Relaxed point defects in AgHInScO4 (P21/m)

Each is one defect in a periodic cell, named by the atoms that it adds and removes. Nearby atoms may have rearranged, and its site needn't be the most stable one. Unless it was free, the lattice is the bulk crystal's, which may come from another functional.

Cd in place of one In atom (Ag12CdH12In11O48Sc12, charge -1), loosely relaxed in r2SCAN+rVV10:
96
Lattice="5.6298 -9.7157 0.0337 -5.6298 -9.7157 -0.0337 3.6874 0 -10.8354" pbc="T T T"
Ag -0.559 -8.911 -10.854
Ag 5.102 -15.382 -10.807
Ag 5.113 -12.153 -10.786
Ag -0.526 -12.149 -10.84
Ag 5.106 -8.908 -10.797
Ag 5.113 -5.665 -10.789
O 2.25 -16.998 -8.795
O 2.268 -13.769 -8.791
O -0.586 -12.154 -8.775
O 2.338 -10.612 -8.833
O 7.88 -10.533 -8.76
O -0.711 -8.907 -8.815
O 2.337 -7.202 -8.835
O 2.268 -4.044 -8.792
O 5.043 -15.375 -8.742
O 5.062 -12.156 -8.717
O 5.059 -8.907 -8.735
O 5.062 -5.657 -8.72
Sc -1.535 -10.513 -7.757
Sc -1.535 -7.302 -7.759
In 1.323 -15.383 -7.709
Sc 4.088 -13.764 -7.712
In 1.326 -12.132 -7.724
Sc 4.075 -10.513 -7.705
Cd 1.319 -8.906 -7.714
In 6.95 -8.907 -7.683
Sc 4.075 -7.301 -7.707
In 1.325 -5.681 -7.725
Sc 4.088 -4.05 -7.713
In 1.323 -2.432 -7.707
O 3.214 -15.378 -6.683
O 3.226 -12.156 -6.666
O -2.418 -8.907 -6.704
O 3.226 -5.659 -6.668
O 3.214 -2.438 -6.682
O 0.327 -13.762 -6.634
O 0.259 -10.622 -6.623
O 5.971 -10.531 -6.596
O 3.35 -8.907 -6.623
O 5.97 -7.281 -6.598
O 0.258 -7.191 -6.624
O 0.327 -4.051 -6.632
H 0.404 -13.756 -5.594
H 0.355 -10.585 -5.603
H 6.039 -10.526 -5.552
H 6.038 -7.289 -5.554
H 0.356 -7.231 -5.603
H 0.404 -4.059 -5.592
H 3.289 -15.379 -5.277
H -2.34 -12.156 -5.309
H 3.287 -12.15 -5.271
H -2.348 -8.91 -5.306
H 3.335 -8.91 -5.299
H 3.288 -5.669 -5.273
O 3.369 -15.383 -4.211
O -2.261 -12.155 -4.243
O 3.368 -12.149 -4.201
O -2.263 -8.912 -4.24
O 3.369 -8.912 -4.191
O 3.368 -5.673 -4.204
O 0.467 -17.004 -4.137
O 0.471 -13.764 -4.136
O 0.472 -10.534 -4.113
O 6.096 -10.532 -4.102
O 0.473 -7.287 -4.116
O 0.471 -4.055 -4.136
In -3.255 -10.536 -3.164
In 2.375 -17.002 -3.132
Sc -0.397 -15.382 -3.12
In 2.375 -13.764 -3.123
Sc 5.233 -12.153 -3.084
Sc -0.394 -12.148 -3.113
In 2.376 -10.526 -3.119
Sc -0.391 -8.91 -3.121
Sc 5.227 -8.91 -3.088
In 2.376 -7.296 -3.122
Sc -0.394 -5.673 -3.115
In 2.376 -4.058 -3.123
O -1.36 -13.77 -2.096
O -1.367 -10.529 -2.109
O 4.277 -10.536 -2.062
O -4.197 -8.91 -2.088
O -1.367 -7.293 -2.111
O 4.276 -7.285 -2.064
O -1.36 -4.053 -2.097
O 1.429 -15.385 -2.044
O 1.433 -12.149 -2.027
O 1.429 -8.91 -2.03
O 1.433 -5.673 -2.03
O 1.429 -2.438 -2.043
Ag -1.414 -13.768 -0.025
Ag -1.395 -10.556 -0.046
Ag 4.215 -10.532 0.008
Ag -1.396 -7.261 -0.048
Ag 4.212 -7.284 0.006
Ag -1.414 -4.052 -0.025

Cd in place of one In atom (Ag12CdH12In11O48Sc12, charge +1), loosely relaxed in r2SCAN+rVV10:
96
Lattice="5.6298 -9.7157 0.0337 -5.6298 -9.7157 -0.0337 3.6874 0 -10.8354" pbc="T T T"
Ag -0.512 -12.123 -10.852
Ag 5.119 -12.223 -10.82
Ag 5.11 -5.619 -10.791
Ag 5.177 -15.454 -10.736
Ag 5.008 -8.91 -10.702
O 2.4 -7.104 -8.969
O 2.397 -10.703 -8.899
O -0.865 -8.888 -8.915
O 2.121 -17.02 -8.795
O 2.29 -13.808 -8.766
O -0.563 -12.102 -8.79
O 2.271 -4.028 -8.793
O 5.076 -12.278 -8.748
O 7.802 -10.52 -8.736
O 5.056 -5.615 -8.731
O 5.115 -15.516 -8.616
O 4.898 -8.924 -8.587
Cd 1.247 -8.929 -8.415
Sc 3.908 -17.053 -7.851
Sc 4.144 -10.736 -7.868
Sc -1.557 -10.515 -7.756
In 1.275 -15.373 -7.662
Sc 4.086 -13.856 -7.651
In 1.333 -12.137 -7.693
Sc 4.054 -7.166 -7.734
In 1.407 -5.684 -7.687
Sc 4.105 -3.988 -7.732
In 1.331 -2.463 -7.672
In 6.871 -8.936 -7.603
O 0.311 -10.509 -6.755
O 3.199 -15.456 -6.675
O 3.258 -12.174 -6.688
O -2.43 -8.892 -6.718
O 3.301 -5.544 -6.664
O 3.221 -2.395 -6.685
O 0.333 -13.732 -6.619
O 5.881 -10.58 -6.584
O 5.901 -7.295 -6.572
O 0.344 -4.112 -6.604
O 2.615 -8.276 -6.54
O 1.269 -7.569 -6.498
H 0.445 -10.4 -5.751
H 0.408 -13.754 -5.56
H 5.97 -10.58 -5.505
H 5.996 -7.269 -5.505
H 0.423 -4.077 -5.538
H 3.273 -15.395 -5.254
H -2.341 -12.155 -5.329
H -2.335 -8.9 -5.311
H 3.301 -12.147 -5.207
H 3.306 -5.669 -5.201
H 3.032 -8.711 -5.129
H 0.829 -7.418 -5.127
O -2.261 -12.164 -4.263
O -2.255 -8.906 -4.252
O 0.458 -16.984 -4.152
O 3.371 -15.363 -4.202
O 3.361 -12.14 -4.172
O 3.334 -8.883 -4.174
O 3.356 -5.701 -4.155
O 0.476 -13.785 -4.148
O 0.493 -10.499 -4.145
O 6.074 -10.536 -4.144
O 0.525 -7.288 -4.146
O 0.47 -4.036 -4.141
In 2.371 -16.997 -3.157
Sc -0.386 -12.147 -3.183
In -3.265 -10.539 -3.219
Sc -0.382 -15.37 -3.085
In 2.362 -13.769 -3.102
Sc 5.233 -12.13 -3.064
In 2.357 -10.519 -3.083
Sc -0.408 -8.959 -3.105
Sc 5.234 -8.905 -3.12
Sc -0.408 -5.618 -3.111
In 2.382 -4.042 -3.122
In 2.39 -7.278 -2.968
O -1.37 -10.547 -2.158
O -4.202 -8.917 -2.151
O -1.334 -7.283 -2.19
O -1.353 -13.755 -2.095
O 4.263 -10.502 -2.061
O -1.356 -4.044 -2.098
O 1.432 -2.415 -2.053
O 1.444 -15.399 -2.001
O 1.411 -12.153 -2.043
O 1.401 -8.897 -1.968
O 4.309 -7.295 -2.041
O 1.405 -5.644 -2.024
Ag -1.318 -7.144 -0.157
Ag -1.348 -10.67 -0.116
Ag -4.388 -8.909 -0.116
Ag -1.405 -13.789 -0.014
Ag 4.155 -10.513 0.019
Ag 4.173 -7.296 0.012
Ag -1.409 -4.024 -0.023
